Relaxed structures: P63/mmc Os(0001) on I4/mmm Ca4Bi2O(001)

10 cells of Os(0001) on 3 of Ca4Bi2O(001), with [1-100] along [010]; the film is strained by +3.8% and −0.1% in the plane and −0.7% along its normal. The learned potential PET-MAD placed the film on the substrate, for up to three pairs of terminations. DFT then relaxed up to 6 Å on each side of the interface, with the rest of the substrate held and the rest of the film rigid, and the same atoms of each slab alone.

The interface (Bi18Ca36O9Os60), relaxed in r2SCAN+rVV10:
123
Lattice="4.7218 0 0 0 14.1655 0 0 0 48" pbc="T T F"
Ca 4.719 0 6.664
Ca 4.719 4.722 6.664
Ca 4.719 9.444 6.664
Bi 2.355 2.361 6.808
Bi 2.355 7.083 6.808
Bi 2.355 11.805 6.808
O 4.721 4.72 9.126
O 4.721 9.442 9.126
O 4.721 14.164 9.126
Ca 2.358 -0.001 9.189
Ca 0 2.36 9.191
Ca 2.358 4.721 9.189
Ca 0 7.082 9.191
Ca 2.358 9.443 9.189
Ca 0 11.803 9.191
Bi 2.361 2.361 11.509
Bi 2.361 7.083 11.509
Bi 2.361 11.805 11.509
Ca 0 0 11.88
Ca 0 4.722 11.88
Ca 0 9.444 11.88
Ca 2.361 2.361 14.738
Ca 2.361 7.083 14.738
Ca 2.361 11.805 14.738
Bi 0 0 15.109
Bi 0 4.722 15.109
Bi 0 9.444 15.109
Ca 2.361 0 17.426
Ca 0 2.361 17.426
O 2.361 2.361 17.426
Ca 2.361 4.722 17.426
Ca 0 7.083 17.426
O 2.361 7.083 17.426
Ca 2.361 9.444 17.426
Ca 0 11.805 17.426
O 2.361 11.805 17.426
Bi 0 0 19.742
Bi 0 4.722 19.742
Bi 0 9.444 19.742
Ca 2.361 2.361 20.113
Ca 2.361 7.083 20.113
Ca 2.361 11.805 20.113
Ca 0 0 22.971
Ca 0 4.722 22.971
Ca 0 9.444 22.971
Bi 2.361 2.361 23.343
Bi 2.361 7.083 23.343
Bi 2.361 11.805 23.343
O 4.703 4.721 25.502
O 0.004 9.445 25.522
O 0.016 14.162 25.521
Ca 2.375 0 25.6
Ca 0 2.364 25.604
Ca 2.345 4.721 25.599
Ca 4.719 7.078 25.605
Ca 2.365 9.443 25.603
Ca 0.005 11.804 25.613
Bi 2.365 2.368 28.014
Bi 2.396 7.078 28.019
Bi 2.314 11.799 28.051
Ca 0.008 0.023 28.188
Ca 4.711 4.718 28.191
Ca 0 9.422 28.19
Os 1.213 1.711 30.746
Os 3.531 3.119 30.743
Os 1.198 7.382 30.743
Os 3.557 11.628 30.736
Os 3.546 0.304 30.803
Os 1.228 4.536 30.803
Os 3.517 5.98 30.756
Os 3.529 8.77 30.788
Os 1.235 10.236 30.782
Os 1.232 13.03 30.765
Os 1.967 0.294 32.848
Os 4.337 1.715 32.819
Os 1.97 3.122 32.846
Os 4.328 4.545 32.802
Os 1.962 5.965 32.844
Os 4.335 7.377 32.826
Os 1.963 8.796 32.845
Os 4.332 10.209 32.803
Os 1.985 11.631 32.845
Os 4.336 13.043 32.81
Os 3.556 0.295 34.954
Os 1.186 1.713 34.957
Os 3.553 3.131 34.953
Os 1.186 4.543 34.952
Os 3.552 5.959 34.953
Os 1.186 7.378 34.958
Os 3.553 8.796 34.954
Os 1.187 10.216 34.952
Os 3.555 11.626 34.955
Os 1.187 13.039 34.953
Os 1.986 0.295 37.121
Os 4.347 1.712 37.121
Os 1.986 3.128 37.121
Os 4.347 4.545 37.121
Os 1.986 5.961 37.121
Os 4.347 7.378 37.121
Os 1.986 8.794 37.121
Os 4.347 10.211 37.121
Os 1.986 11.627 37.121
Os 4.347 13.044 37.121
Os 3.568 0.296 39.283
Os 1.207 1.713 39.283
Os 3.568 3.129 39.283
Os 1.207 4.546 39.283
Os 3.568 5.962 39.283
Os 1.207 7.379 39.283
Os 3.568 8.795 39.283
Os 1.207 10.212 39.283
Os 3.568 11.629 39.283
Os 1.207 13.045 39.283
Os 1.973 0.296 41.347
Os 4.334 1.713 41.347
Os 1.973 3.129 41.347
Os 4.334 4.546 41.347
Os 1.973 5.962 41.347
Os 4.334 7.379 41.347
Os 1.973 8.796 41.347
Os 4.334 10.212 41.347
Os 1.973 11.629 41.347
Os 4.334 13.045 41.347

The strained slab of P63/mmc Os(0001) alone (Os60), relaxed in r2SCAN+rVV10:
60
Lattice="4.7218 0 0 0 14.1655 0 0 0 24" pbc="T T F"
Os 3.53 0.294 6.725
Os 1.169 1.71 6.725
Os 3.53 3.127 6.725
Os 1.169 4.543 6.725
Os 3.53 5.96 6.725
Os 1.169 7.376 6.725
Os 3.53 8.793 6.725
Os 1.169 10.209 6.725
Os 3.53 11.626 6.725
Os 1.169 13.043 6.725
Os 1.944 0.294 8.772
Os 4.305 1.71 8.772
Os 1.944 3.127 8.772
Os 4.305 4.543 8.772
Os 1.944 5.96 8.772
Os 4.305 7.376 8.772
Os 1.944 8.793 8.772
Os 4.305 10.21 8.772
Os 1.944 11.626 8.772
Os 4.305 13.043 8.772
Os 3.526 0.294 10.904
Os 1.165 1.71 10.904
Os 3.526 3.127 10.904
Os 1.165 4.543 10.904
Os 3.526 5.96 10.904
Os 1.165 7.376 10.904
Os 3.526 8.793 10.904
Os 1.165 10.209 10.904
Os 3.526 11.626 10.904
Os 1.165 13.043 10.904
Os 1.962 0.294 13.068
Os 4.323 1.71 13.068
Os 1.962 3.127 13.068
Os 4.323 4.543 13.068
Os 1.962 5.96 13.068
Os 4.323 7.376 13.068
Os 1.962 8.793 13.068
Os 4.323 10.209 13.068
Os 1.962 11.626 13.068
Os 4.323 13.043 13.068
Os 3.544 0.295 15.23
Os 1.183 1.711 15.23
Os 3.544 3.128 15.23
Os 1.183 4.544 15.23
Os 3.544 5.961 15.23
Os 1.183 7.377 15.23
Os 3.544 8.794 15.23
Os 1.183 10.21 15.23
Os 3.544 11.627 15.23
Os 1.183 13.044 15.23
Os 1.949 0.295 17.294
Os 4.309 1.711 17.294
Os 1.949 3.128 17.294
Os 4.309 4.544 17.294
Os 1.949 5.961 17.294
Os 4.309 7.377 17.294
Os 1.949 8.794 17.294
Os 4.309 10.21 17.294
Os 1.949 11.627 17.294
Os 4.309 13.044 17.294
